Computed properties of Zr4NiBi2 (I4/mcm)

The starting structure is a guess, made by putting other elements into another crystal's structure, and relaxing or resizing it with learned potentials.

Method
Our DFT code relaxed the cell in r2SCAN, with our DFT code's soft PAW datasets, plane waves to 500 eV, Gaussian smearing of 0.1 eV. That geometry also served for the hybrid HSE06 (our DFT code). A copy was also relaxed with PBEsol (our DFT code).

Computing times, on virtual CPUs of a shared AMD EPYC server
Method | k-points | One run
r2SCAN (our DFT code) | 7×7×7 | 2.1 min on 2 CPUs
r2SCAN (VASP) | 7×7×7 | not given
PBEsol (our DFT code) | 7×7×7 | 1.7 min on 1 CPU
r2SCAN+rVV10 (our DFT code) | 7×7×7 | 59 s on 2 CPUs
HSE06 (our DFT code) | 7×7×7 | 74 s on 16 CPUs
One run is the wall time to compute the 14-atom cell from scratch, at fixed geometry with those k-points, plus any analysis of its bands, orbitals and charges, which differs between methods.

The properties listed below are for a state with no moment on Ni. HSE06 tends to make a metal's bands too wide and its moments too large, so a GGA is often nearer to measurement. The density of states is a broadened average over interpolated bands, and can be 20% or more from the value at the Fermi level itself.

Structure
The crystal is tetragonal (I4/mcm). Its primitive cell in extended XYZ format, in Å:
14
Lattice="-5.6094 5.6094 2.5695 5.6094 -5.6094 2.5695 5.6094 5.6094 -2.5695" pbc="T T T"
Ni 0 0 3.854
Ni 0 0 1.285
Zr 0.921 2.241 2.57
Zr 4.689 3.368 0
Zr 3.368 6.53 0
Zr 2.241 -0.921 2.57
Zr 0.921 8.978 0
Zr 4.689 -3.368 2.57
Zr 3.368 4.689 2.57
Zr 2.241 0.921 0
Bi 7.2 1.59 0
Bi -1.59 4.019 2.57
Bi 4.019 1.59 2.57
Bi 1.59 4.019 0

Properties
Property | r2SCAN | HSE06 | PBEsol
Formation energy (eV/atom) | −0.441 | n/a | −0.431
Volume per atom (Å³) | 23.10 | n/a | 22.28
Bulk modulus (GPa) | n/a | n/a | 87
Density of states within 0.4 eV of E_F (states/eV per atom) | 0.91 | 0.66 | 1.00
Shear modulus (GPa) | n/a | n/a | 42

It has no band gap in r2SCAN, and the states at the Fermi level are mainly Zr d. It has none in HSE06 either.

Stability
At 0 K, PBEsol finds no imaginary vibration at the zone centre.